Relaxed point defects in HfTa2ZnC2 (P63/mmc)

Each is one defect in a periodic cell, named by the atoms that it adds and removes. Nearby atoms may have rearranged, and its site needn't be the most stable one. Unless it was free, the lattice is the bulk crystal's, which may come from another functional.

One interstitial He atom (C28HeHf14Ta28Zn14), relaxed in r2SCAN with the lattice free:
85
Lattice="6.3711 5.5177 0 1.5928 -8.2765 0 0 0 -18.8371" pbc="T T T"
Hf 1.593 -8.262 -18.792
Hf 3.188 -5.504 -18.793
Hf 1.594 -2.741 -18.793
Hf 4.779 -2.745 -18.8
Hf 3.186 0.013 -18.793
Hf 6.376 0.011 -18.793
Hf 4.775 2.771 -18.793
C 1.595 -4.583 -17.372
C 4.779 -4.585 -17.378
C 3.186 -1.825 -17.378
C 6.373 -1.825 -17.378
C 1.594 0.933 -17.371
C 4.78 0.932 -17.372
C 6.37 3.692 -17.372
Ta 1.594 -6.425 -16.265
Ta 3.189 -3.663 -16.268
Ta 6.369 -3.664 -16.268
Ta 1.595 -0.905 -16.265
Ta 4.78 -0.909 -16.269
Ta 3.185 1.854 -16.265
Ta 6.372 1.853 -16.266
Zn 3.184 -5.495 -14.118
Zn 7.958 -2.752 -14.118
Zn 1.606 -2.748 -14.118
Zn 4.779 -2.746 -14.118
Zn 3.196 0.012 -14.118
Zn 6.364 0.005 -14.118
Zn 4.776 2.784 -14.118
Ta 1.594 -6.425 -11.972
Ta 3.189 -3.663 -11.968
Ta 6.369 -3.664 -11.968
Ta 1.595 -0.905 -11.972
Ta 4.78 -0.909 -11.968
Ta 3.185 1.854 -11.972
Ta 6.372 1.853 -11.971
C 1.595 -4.583 -10.864
C 4.779 -4.585 -10.858
C 3.186 -1.825 -10.858
C 6.373 -1.825 -10.858
C 1.594 0.933 -10.865
C 4.78 0.932 -10.864
C 6.37 3.692 -10.864
Hf 1.593 -8.262 -9.444
Hf 3.188 -5.504 -9.444
Hf 1.594 -2.741 -9.444
Hf 4.779 -2.745 -9.437
Hf 3.186 0.013 -9.444
Hf 6.376 0.011 -9.444
Hf 4.775 2.771 -9.444
C 1.608 -6.432 -8.025
C 3.193 -3.666 -8.039
C 6.37 -3.658 -8.038
C 1.594 -0.89 -8.025
C 4.774 -0.911 -8.038
C 3.173 1.845 -8.025
C 6.372 1.853 -8.045
Ta 1.592 -4.578 -6.925
Ta 4.788 -4.583 -6.903
Ta 3.183 -1.834 -6.903
Ta 6.367 -1.818 -6.903
Ta 1.594 0.933 -6.929
Ta 4.785 0.932 -6.925
Ta 6.367 3.688 -6.925
Zn 3.156 -4.811 -4.7
Zn 7.391 -3.111 -4.7
Zn 1.488 -2.659 -4.7
Zn 4.783 -2.743 -4.7
Zn 3.792 -0.303 -4.7
Zn 6.494 0.063 -4.7
He 1.594 0.939 -4.7
Zn 4.764 2.644 -4.7
Ta 1.592 -4.578 -2.474
Ta 4.788 -4.583 -2.496
Ta 3.183 -1.834 -2.496
Ta 6.367 -1.818 -2.496
Ta 1.594 0.933 -2.47
Ta 4.785 0.932 -2.475
Ta 6.367 3.688 -2.474
C 1.608 -6.432 -1.374
C 3.193 -3.666 -1.361
C 6.37 -3.658 -1.361
C 1.594 -0.89 -1.375
C 4.774 -0.911 -1.361
C 3.173 1.845 -1.374
C 6.372 1.853 -1.354
